Relaxed surfaces of SiGaNaO4 (R3)

Miller indices refer to the conventional cell with roughly a = 14.2 Å, c = 9.6 Å. A slab's termination, or an adsorbate's site, needn't be the most stable one. Unless it was free, the lattice is the bulk crystal's, which may come from another functional.

A (11-20) slab (12 Ga, 12 Na, 48 O and 12 Si atoms), relaxed in r2SCAN with the first 45 atoms held:
84
Lattice="8.7641 0 0 3.4742 8.9036 0 0 0 30.9768" pbc="T T F"
O 7.282 3.604 11.998
O 5.375 6.039 12.028
O 3.83 2.204 12.073
O 2.401 0.019 12.753
Na 4.197 4.308 13.037
Si 3.296 1.282 13.299
Ga 5.582 7.22 13.384
Ga 6.124 0.169 13.478
O 7.409 1.485 13.495
Si 7.341 3.124 13.546
Na 8.817 5.926 13.452
O 4.556 0.755 14.184
O 2.308 2.124 14.271
O 5.978 3.619 14.286
O 8.636 3.748 14.3
O 2.411 5.162 14.266
O 4.022 7.291 14.332
O 10.155 7.594 14.362
Na 0.506 0.686 14.519
O 6.922 6.671 14.481
Ga 1.592 3.652 14.941
Si 2.633 6.675 14.866
Ga 5.777 3.725 16.088
Si 6.856 6.733 16.106
Na 4.436 0.796 16.462
O 2.597 6.644 16.496
O 4.145 3.099 16.562
O 6.174 8.129 16.578
O 6.044 5.437 16.703
O 8.366 6.6 16.682
O 8.896 0.766 16.759
O 1.577 3.622 16.766
O 7.048 2.69 16.895
Ga 9.899 7.251 17.406
O 6.4 0.186 17.558
Si 7.585 1.323 17.555
Si 2.896 3.153 17.601
Na 8.379 4.454 17.559
Ga 1.615 0.224 17.675
Na 4.25 6.065 17.944
O 2.68 1.637 18.198
O 3.221 4.184 18.795
O 8.02 1.587 19.098
O 9.949 6.655 19.144
O 4.637 8.055 19.069
Na 10.29 5.195 9.002
O 1.908 2.358 9.4
O 10.099 7.403 9.45
O 8.434 3.834 9.496
O 5.839 5.2 9.687
Na 2.324 0.066 10.018
O 7.92 8.897 10.047
O 8.279 1.198 10.092
O 4.143 7.332 10.119
Si 9.188 2.554 10.167
Ga 11.412 8.339 10.328
Si 8.87 7.747 10.514
Ga 7.374 4.848 10.644
Si 4.663 5.849 10.584
Na 5.885 1.833 10.694
O 3.382 4.811 10.67
Ga 2.734 3.102 10.916
O 8.302 6.361 11.149
O 9.811 2.967 11.63
O 9.926 8.445 11.69
O 8.161 4.638 19.863
Ga 7.634 2.94 20.179
Na 10.688 8.627 20.171
O 5.187 0.856 20.274
Si 9.345 5.752 20.363
Ga 3.347 4.576 20.568
O 4.472 6.036 20.718
Si 4.664 7.697 20.665
O 10.427 4.882 21.153
O 6.165 7.915 21.315
O 8.616 6.754 21.411
Ga 7.894 8.419 21.352
Si 5.036 1.966 21.492
O 6.477 2.833 21.527
O 3.881 3.081 21.453
O 3.687 8.624 21.501
Na 6.513 5.55 21.645
Na 1.985 1.038 22.354
O 4.587 0.885 22.657

A (10-11) slab (12 Ga, 12 Na, 48 O and 12 Si atoms), relaxed in r2SCAN with the first 32 atoms held:
84
Lattice="8.7641 0 0 -2.6449 8.3554 0 0 0 28.9342" pbc="T T F"
O 6.667 5.489 11.814
O 4.036 5.625 12.086
Si 0.736 3.69 12.287
O 5.242 3.313 12.42
O -0.243 7.695 12.354
O 2.247 3.133 12.482
Na 6.895 1.779 12.701
Ga 3.479 7.161 12.868
Ga 3.779 2.866 13.418
O 0.055 4.035 13.72
O 1.911 6.876 13.739
Si 0.651 7.906 13.713
O 3.83 1.079 13.84
Na 6.626 6.556 13.859
O 4.764 7.848 13.99
O -0.337 7.531 14.945
O 7.282 1.888 14.985
Na 1.791 4.97 14.987
Ga -1.03 3.638 15.15
O 3.755 3.717 15.055
O 6.251 4.702 15.121
Si 7.341 0.322 15.404
Si 4.94 4.326 16.016
Na 4.197 1.384 16.135
O 3.333 8.315 16.218
O 8.636 0.017 16.334
O 0.035 3.949 16.624
Ga -1.053 7.779 16.594
O 4.403 5.613 16.821
O 1.5 6.113 16.99
O 5.375 3.16 17.062
Ga 3.132 6.846 17.267
Na 5.802 1.362 7.196
O -0.281 8.022 7.409
O 4.706 3.182 7.52
O 6.041 6.862 8.019
Na 6.445 4.588 8.081
Si -1.561 7.816 8.448
O 1.653 5.609 8.517
Ga 1.004 7.303 8.451
Na 4.045 6.139 8.66
O 2.635 8.01 8.815
O -0.257 3.784 8.946
Ga 4.047 3.058 9.141
O 0.698 0.836 9.207
Si 1.153 4.405 9.427
O 6.637 1.674 9.482
O 2.266 3.314 9.645
O -0.515 7.072 9.634
Ga -0.429 2.128 9.741
O 5.032 4.446 9.983
Si 5.51 0.687 10.087
O 4.136 1.508 10.208
Na 2.124 1.28 11.028
O 0.755 4.95 11.121
Ga -0.618 6.295 11.255
O 5.974 0.023 11.481
O -0.081 2.493 11.541
Si 5.243 4.709 11.553
O 2.52 0.762 17.496
Si 0.265 5.25 17.598
Na 0.302 1.927 17.787
O -0.988 6.334 17.788
Ga 5.878 2.48 18.637
O 7.171 1.242 18.709
O 3.329 7.192 19.021
Si 2.923 1.087 19.072
O 0.299 4.557 19.093
O 4.327 1.817 19.325
O 1.721 2.037 19.58
O 5.788 7.533 19.648
Na 4.645 5.321 19.706
Ga -1.283 7.09 19.749
Si 4.348 8.306 19.717
O 6.47 3.762 19.844
O 0.24 8.04 19.898
Si -0.849 4.32 20.352
Ga 1.711 3.49 20.656
O 2.969 4.603 21.015
O -1.107 5.779 20.957
Na 2.137 6.85 20.984
O 6.382 0.26 21.139
O -0.004 3.379 21.327
Na 5.475 2.193 21.531

A (21-31) slab (18 Ga, 18 Na, 72 O and 18 Si atoms), relaxed in r2SCAN with the first 46 atoms held:
126
Lattice="8.7641 0 0 -0.8293 15.1117 0 0 0 27.2828" pbc="T T F"
O 5.215 8.087 11.541
O 3.727 13.404 11.576
O 1.901 2.5 11.788
Ga 0.305 6.156 11.768
Ga 5.295 14.252 11.926
O 7.537 7.069 12.104
O 1.479 12.153 12.14
O 1.767 7.117 12.288
Ga 0.763 10.489 12.263
Ga 4.26 4.371 12.408
O 0.28 4.459 12.494
O 6.58 13.081 12.527
O 1.572 14.724 12.496
O 5.325 2.877 12.608
Si 2.467 13.352 12.605
Si 6.026 7.222 12.674
O 5.149 10.824 12.826
O 5.344 5.767 12.911
O 7.807 10.704 12.874
Si 1.466 3.456 13.029
Si 6.511 11.609 13.248
O 5.866 0.347 13.271
O 2.777 4.32 13.471
O 1.581 9.471 13.566
Na 7.081 4.433 13.748
Si 1.804 7.853 13.743
Si 5.541 1.817 13.844
O 6.092 8.037 14.082
O 3.001 13.111 14.12
O 0.929 2.556 14.252
Na 3.368 10.8 14.252
Na 2.26 0.687 14.49
O 3.193 7.559 14.503
O 0.562 7.277 14.619
Na 7.987 9.177 14.643
O 6.79 2.351 14.738
O 4.222 1.793 14.802
O 6.453 11.909 14.841
Na 6.066 14.195 14.904
Ga 4.753 8.064 15.308
Ga 8.422 2.019 15.449
Na 3.151 5.439 15.414
O 8.689 0.218 15.707
O 7.201 5.535 15.742
Ga 2.95 13.398 15.934
O 4.546 9.743 15.954
O 0.22 6.86 7.664
O 7.685 11.12 7.767
O 3.76 14.57 7.857
O 8.262 4.245 8.056
O 1.256 13.571 8.113
O 7.607 0.45 8.229
O 3.165 5.544 8.34
Ga 1.862 6.738 8.444
O 4.966 3.518 8.49
Ga 0.437 11.909 8.483
Ga 5.475 14.34 8.457
Si 2.348 14.592 8.542
Si 8.282 5.764 8.628
O 1.901 10.878 8.722
O 5.568 12.581 8.725
Ga 6.623 3.961 8.86
O 2.537 2.932 9.083
Si 3.55 4.132 9.092
O 2.499 8.259 9.133
Si 6.798 11.547 9.077
O 6.798 5.88 9.262
Na 3.629 12.03 9.68
Si 7.672 0.992 9.772
Si 2.047 9.654 9.803
O 3.108 0.316 9.862
O 0.623 5.895 9.926
O 6.107 10.331 9.906
O 8.004 12.318 9.884
O 7.26 2.532 9.976
Na 0.684 3.463 9.993
Na 7.339 8.327 10.015
O 6.383 0.033 10.33
Na 4.784 1.996 10.367
O 0.202 0.512 10.612
O 3.92 4.621 10.648
Na 3.57 6.869 10.731
O 0.67 9.564 10.671
O 3.245 10.124 10.799
Ga 1.914 0.84 11.152
Ga 4.972 9.865 11.289
Na -0.282 13.483 11.587
Ga -0.009 6.392 16.127
O 4.903 4.264 16.183
O 1.474 14.38 16.233
Ga 4.163 2.641 16.433
O 2.946 11.693 16.529
O 4.412 14.393 16.462
O 4.971 6.809 16.593
Ga 6.977 11.519 16.553
O 1.149 5.002 16.679
Si 5.891 5.445 16.771
O 8.057 10.057 16.78
Si -0.023 14.39 16.778
O 2.376 2.69 17.032
O -0.636 12.929 16.975
Si 4.168 10.768 17.143
O 8.482 2.666 17.195
Si 1.167 3.626 17.547
O 0.158 7.58 17.504
O 5.46 11.67 17.541
Na 1.047 11.513 17.731
O 4.788 1.599 17.778
Si 5.19 0.028 17.928
Ga 8.086 1.094 18.1
Si 8.226 8.974 18.08
O 0.819 0.119 18.204
O 6.269 5.301 18.3
O 6.735 0.117 18.569
O 3.558 10.276 18.566
Na 2.777 1.075 18.867
Na 1.613 6.082 18.868
Na 5.269 7.378 18.919
O 6.919 8.815 18.91
O 0.754 9.664 18.912
O 3.424 14.358 18.945
O 0.991 3.846 19.108
Ga 2.395 8.958 19.066
Na 4.534 12.477 19.451
Na 7.67 4.499 19.607
O 3.058 7.483 19.609

A (3-1-21) slab (18 Ga, 18 Na, 72 O and 18 Si atoms), relaxed in r2SCAN with the first 45 atoms held:
126
Lattice="8.7641 0 0 0.8293 15.1117 0 0 0 27.1706" pbc="T T F"
O 8.53 10.726 11.429
O 6.251 5.675 11.576
Ga 2.937 12.958 11.613
O 3.231 14.758 11.852
O 3.755 4.788 12.011
Ga 7.734 4.766 12.131
O 3.83 1.895 12.273
O 4.277 11.959 12.325
Ga 3.132 8.603 12.367
Si 4.94 5.795 12.539
O 1.5 7.829 12.493
O 1.378 12.576 12.483
O 4.403 7.311 12.596
Ga 6.953 14.551 12.563
Si 8.753 11.783 12.667
O 7.51 12.83 12.651
Si 3.296 0.507 12.925
O 7.282 3.167 12.861
O 7.696 8.195 12.918
O 7.409 0.594 13.193
O 8.799 5.771 13.255
Si 9.016 7.39 13.436
O 5.385 14.738 13.46
O 3.399 9.829 13.712
Na 1.336 14.521 13.724
Si 4.211 11.253 13.79
Si 7.341 2.018 14.005
O 5.375 5.306 14.027
Na 5.734 8.559 14.008
Na 4.197 3.304 14.11
O 8.716 10.992 14.093
O 2.308 0.796 14.179
O 5.721 10.867 14.237
O 5.978 2.11 14.891
O 3.529 12.266 14.86
O 8.636 2.218 14.963
O 0.576 7.742 14.974
Na 1.605 9.803 15.102
Na 8.817 4.539 15.232
Ga 7.254 11.103 15.181
Ga 1.592 1.833 15.485
Na 5.265 13.708 15.493
O 2.411 3.484 15.595
O 0.961 13.543 15.742
Ga 5.582 5.715 15.779
O 2.702 12.718 7.458
O 6.376 4.605 7.726
O 3.896 5.629 7.873
O 1.709 8.297 7.981
O 8.297 6.6 8.139
O 0.447 3.469 8.21
Ga 8.102 4.855 8.217
O 6.161 0.449 8.263
Si 4.968 4.636 8.41
Ga 3.146 7.225 8.521
Ga 4.071 12.409 8.628
Si 1.51 12.945 8.57
O 8.996 12.054 8.674
O 1.214 14.547 8.778
Si 0.684 7.453 8.937
O 4.642 8.147 8.91
O 4.888 10.846 9.017
O 5.234 13.708 9.143
Ga 7.655 0.282 9.237
Si 5.038 0.064 9.396
O 1.805 6.46 9.614
Na 1.317 10.272 9.644
O 4.044 1.259 9.733
O 4.842 3.758 9.692
Na 6.523 7.188 9.66
Si 0.426 3.111 9.803
Na 7.049 11.951 9.818
Na 1.965 0.592 9.853
Si 4.685 9.486 9.883
O 2.601 12.566 9.871
O 8.587 8.343 9.964
O 8.358 1.757 10.078
O 8.348 4.417 10.395
O 1.845 3.05 10.51
O 3.29 9.432 10.732
O 7.021 14.979 10.674
O 5.993 9.262 10.806
Ga 3.601 3.059 10.886
Na 6.317 2.223 11.032
Ga 7.711 9.143 11.373
Na 1.817 5.648 11.595
O 5.821 7.508 16.053
O 7.211 12.671 16.128
Ga 2.443 12.621 16.342
O 7.35 9.678 16.361
O 4.098 0.772 16.614
Ga 5.815 1.367 16.566
O 6.877 4.7 16.593
O 3.929 5.475 16.565
O 7.053 0.077 16.742
Ga 0.775 7.414 16.741
Si 8.409 13.622 16.743
Si 2.691 4.543 16.767
O 1.252 5.481 16.917
O 1.559 1.109 17.149
Si 6.794 8.363 17.066
O 2.227 10.959 17.086
O 2.199 8.35 17.23
O 3.548 13.754 17.314
Si 2.908 0.251 17.614
O 7.964 7.332 17.59
O 5.927 2.626 17.95
Na 4.06 7.318 18.037
Si 6.486 4.147 18.101
Si 2.028 9.755 18.185
O 8.875 13.302 18.229
O 2.482 3.871 18.286
Ga 0.746 4.315 18.322
O 5.924 8.638 18.433
Na 8.677 0.295 18.508
O 7.97 3.976 18.962
O 5.615 5.144 18.966
O 0.693 9.698 18.996
Ga 5.056 10.178 19
Na 8.078 11.399 18.965
O 3.391 9.591 19.112
O 3.211 0.467 19.163
Na 4.092 2.499 19.291
Na 4.694 13.399 19.394
O 5.875 11.569 19.534
Na 6.932 6.879 19.58
